Relaxed crystal structures

LiBC (P63/mmc), relaxed in r2SCAN:
{"group": "P6_3/mmc", "cell": {"a": 2.739, "c": 7.014}, "sites": [["Li", "2a", 0, 0, 0], ["B", "2d", "1/3", "2/3", 0.75], ["C", "2c", "1/3", "2/3", 0.25]]}

Na2PdC2 (P-3m1), relaxed in r2SCAN:
{"group": "P-3m1", "cell": {"a": 4.426, "c": 5.245}, "sites": [["Pd", "1a", 0, 0, 0], ["C", "2c", 0, 0, 0.3799], ["Na", "2d", "1/3", "2/3", 0.2818]]}

Be2SiC2 (P42/nmc), relaxed in r2SCAN:
{"group": "P4_2/nmc", "origin": 1, "cell": {"a": 3.05, "c": 8.834}, "sites": [["Si", "2a", 0, 0, 0], ["C", "4d", 0, 0.5, 0.1285], ["Be", "4c", 0, 0, 0.2734]]}

Be2Si4C5 (P42/nmc), relaxed in r2SCAN:
{"group": "P4_2/nmc", "origin": 1, "cell": {"a": 3.068, "c": 21.896}, "sites": [["C", "2a", 0, 0, 0], ["Si", "4d", 0, 0.5, 0.0498], ["C", "4c", 0, 0, 0.4004], ["Si", "4d", 0, 0.5, 0.3507], ["C", "4c", 0, 0, 0.2011], ["Be", "4d", 0, 0.5, 0.2405]]}

NaBC (P63/mmc), relaxed in r2SCAN:
{"group": "P6_3/mmc", "cell": {"a": 2.805, "c": 8.301}, "sites": [["Na", "2a", 0, 0, 0], ["B", "2d", "1/3", "2/3", 0.75], ["C", "2c", "1/3", "2/3", 0.25]]}

MgBeC (P63/mmc), relaxed in r2SCAN:
{"group": "P6_3/mmc", "cell": {"a": 3.16, "c": 6.577}, "sites": [["Mg", "2a", 0, 0, 0], ["Be", "2d", "1/3", "2/3", 0.75], ["C", "2c", "1/3", "2/3", 0.25]]}

CaB2C2 (I4/mcm), relaxed in r2SCAN:
{"group": "I4/mcm", "cell": {"a": 5.343, "c": 7.385}, "sites": [["Ca", "4a", 0, 0, 0.25], ["B", "8h", 0.3612, 0.8612, 0], ["C", "8h", 0.1596, 0.6596, 0]]}

MgB2C2 (Cmce), relaxed in r2SCAN:
{"group": "Cmce", "cell": {"a": 10.875, "b": 9.425, "c": 7.393}, "sites": [["Mg", "8d", 0.1519, 0, 0], ["Mg", "8f", 0, 0.2786, -0.0107], ["B", "8e", 0.25, 0.0939, 0.25], ["B", "8f", 0, 0.5881, 0.2756], ["B", "16g", 0.1278, 0.3406, 0.2447], ["C", "8e", 0.25, 0.9265, 0.25], ["C", "8f", 0, 0.9203, 0.2303], ["C", "16g", 0.1245, 0.1744, 0.2238]]}

LiAlC (F-43m), relaxed in r2SCAN:
{"group": "F-43m", "cell": {"a": 4.89}, "sites": [["Al", "4a", 0, 0, 0], ["Li", "4b", 0.5, 0.5, 0.5], ["C", "4c", 0.25, 0.25, 0.25]]}

LiBC (P-6m2), relaxed in r2SCAN:
{"group": "P-6m2", "cell": {"a": 2.737, "c": 3.543}, "sites": [["Li", "1a", 0, 0, 0], ["B", "1d", "1/3", "2/3", 0.5], ["C", "1f", "2/3", "1/3", 0.5]]}

LiBC (I41md), relaxed in r2SCAN:
{"group": "I4_1md", "cell": {"a": 2.907, "c": 9.637}, "sites": [["Li", "4a", 0, 0, 0], ["B", "4a", 0, 0, 0.4181], ["C", "4a", 0, 0, 0.5882]]}
